Relaxed structures: Im-3m Na(100) on F-43m GaP(110)

6 cells of Na(100) on 5 of GaP(110), with [02-1] along [1-11]; the film is strained by +2.7% and −3.2% in the plane and +0.7% along its normal. The learned potential PET-MAD placed the film on the substrate, for up to three pairs of terminations. DFT then relaxed up to 6 Å on each side of the interface, with the rest of the substrate held and the rest of the film rigid, and the same atoms of each slab alone.

The interface (Ga50Na36P50), relaxed in r2SCAN+rVV10:
136
Lattice="-7.6854 5.4344 0 -3.8427 -10.8689 0 0 0 43.2" pbc="T T F"
P -3.849 -9.667 6.939
P -7.692 -4.232 6.939
P -3.849 -4.232 6.939
P -7.692 1.202 6.939
P -3.849 1.202 6.939
Ga -5.77 -8.53 7.539
Ga -9.613 -3.096 7.539
Ga -5.77 -3.096 7.539
Ga -1.927 -3.096 7.539
Ga -5.77 2.338 7.539
Ga -7.686 -5.433 8.989
Ga -3.843 -5.433 8.989
Ga -7.686 0.001 8.989
Ga -3.843 0.001 8.989
Ga 0 0.001 8.989
P -5.766 -6.791 9.075
P -9.609 -1.357 9.075
P -5.766 -1.357 9.075
P -1.924 -1.357 9.075
P -5.766 4.078 9.075
P -3.843 -9.533 10.966
Ga -5.763 -8.165 11.003
P -7.686 -4.099 10.966
P -3.843 -4.099 10.966
Ga -9.606 -2.731 11.003
Ga -5.763 -2.731 11.003
Ga -1.92 -2.731 11.003
P -7.686 1.336 10.966
P -3.843 1.336 10.966
Ga -5.763 2.704 11.003
P -5.764 -6.793 12.902
Ga -7.685 -5.434 12.902
Ga -3.843 -5.434 12.902
P -9.607 -1.359 12.902
P -5.764 -1.359 12.902
P -1.921 -1.359 12.902
Ga -7.685 0 12.902
Ga -3.843 0 12.902
Ga 0 0 12.902
P -5.764 4.076 12.902
P -3.843 -9.51 14.823
Ga -5.764 -8.152 14.823
P -7.685 -4.076 14.823
P -3.843 -4.076 14.823
Ga -9.607 -2.717 14.823
Ga -5.764 -2.717 14.823
Ga -1.921 -2.717 14.823
P -7.685 1.359 14.823
P -3.843 1.359 14.823
Ga -5.764 2.717 14.823
P -5.764 -6.793 16.745
Ga -7.685 -5.434 16.745
Ga -3.843 -5.434 16.745
P -9.607 -1.359 16.745
P -5.764 -1.359 16.745
P -1.921 -1.359 16.745
Ga -7.685 0 16.745
Ga -3.843 0 16.745
Ga 0 0 16.745
P -5.764 4.076 16.745
P -3.843 -9.51 18.666
Ga -5.764 -8.152 18.666
P -7.685 -4.076 18.666
P -3.843 -4.076 18.666
Ga -9.607 -2.717 18.666
Ga -5.764 -2.717 18.666
Ga -1.921 -2.717 18.666
P -7.685 1.359 18.666
P -3.843 1.359 18.666
Ga -5.764 2.717 18.666
P -5.766 -6.793 20.583
Ga -7.692 -5.446 20.586
Ga -3.847 -5.443 20.593
P -9.598 -1.351 20.581
P -5.759 -1.365 20.583
P -1.931 -1.356 20.575
Ga -7.671 0.003 20.6
Ga -3.85 0.005 20.594
Ga -0.003 -0.007 20.589
P -5.773 4.073 20.585
P -3.846 -9.525 22.517
Ga -5.759 -8.161 22.49
P -7.676 -4.103 22.522
Ga -9.603 -2.724 22.472
Ga -5.763 -2.736 22.488
Ga -1.936 -2.73 22.474
P -7.685 1.362 22.539
P -3.861 1.383 22.506
Ga -5.773 2.768 22.542
P -3.842 -4.12 22.552
P -5.763 -1.39 24.408
P -1.988 -1.4 24.398
Ga -7.683 -0.076 24.434
Ga -3.876 0.028 24.444
P -5.721 -6.922 24.492
P -9.627 -6.763 24.492
Ga -7.551 -5.467 24.481
Ga -3.823 -5.55 24.483
P -9.586 -1.46 24.478
Ga -0.138 0.009 24.493
Na -9.6 -3.98 25.357
Na -3.884 -2.948 25.581
Na -7.788 2.497 25.627
Na -3.897 2.602 25.783
Na -7.306 -2.644 26.281
Na -4.195 -8.117 26.508
Na -2.048 0.021 26.832
Na -5.627 0.109 26.937
Na -9.477 -0.166 26.993
Na -5.888 -5.379 27.082
Na -10.053 -6.294 27.436
Na -2.796 -2.845 28.653
Na -9.256 -3.707 29.628
Na -7.359 -7.742 29.695
Na -7.334 1.564 29.77
Na -5.823 -2.112 29.881
Na -3.699 -5.945 29.98
Na -1.332 -0.096 30.083
Na -4.506 -8.444 32.099
Na -6.427 -4.821 32.099
Na -2.584 -3.01 32.099
Na -8.348 -1.198 32.099
Na -4.506 0.613 32.099
Na -6.427 4.236 32.099
Na -7.387 -7.536 34.174
Na -3.544 -5.725 34.174
Na -9.309 -3.913 34.174
Na -5.466 -2.102 34.174
Na -1.623 -0.29 34.174
Na -7.387 1.521 34.174
Na -4.502 -8.444 36.343
Na -6.423 -4.821 36.343
Na -2.58 -3.009 36.343
Na -8.344 -1.198 36.343
Na -4.502 0.614 36.343
Na -6.423 4.237 36.343

The strained slab of Im-3m Na(100) alone (Na36), relaxed in r2SCAN+rVV10:
36
Lattice="-7.6854 5.4344 0 -3.8427 -10.8689 0 0 0 24" pbc="T T F"
Na -7.389 -7.543 6.707
Na -3.543 -5.72 6.712
Na -9.318 -3.928 6.726
Na -5.474 -2.106 6.72
Na -1.639 -0.312 6.722
Na -7.385 1.527 6.712
Na -4.507 -8.442 8.878
Na -6.433 -4.827 8.886
Na -2.59 -3.022 8.891
Na -8.357 -1.199 8.882
Na -4.511 0.618 8.881
Na -6.429 4.228 8.888
Na -7.393 -7.55 10.967
Na -3.553 -5.732 10.967
Na -9.317 -3.922 10.958
Na -5.473 -2.102 10.959
Na -1.629 -0.3 10.957
Na -7.392 1.511 10.965
Na -4.509 -8.452 13.048
Na -6.43 -4.829 13.048
Na -2.587 -3.017 13.048
Na -8.351 -1.206 13.048
Na -4.509 0.606 13.048
Na -6.43 4.229 13.048
Na -7.39 -7.544 15.123
Na -3.548 -5.732 15.123
Na -9.312 -3.921 15.123
Na -5.469 -2.109 15.123
Na -1.626 -0.298 15.123
Na -7.39 1.514 15.123
Na -4.505 -8.451 17.292
Na -6.426 -4.828 17.292
Na -2.583 -3.017 17.292
Na -8.347 -1.205 17.292
Na -4.505 0.606 17.292
Na -6.426 4.229 17.292
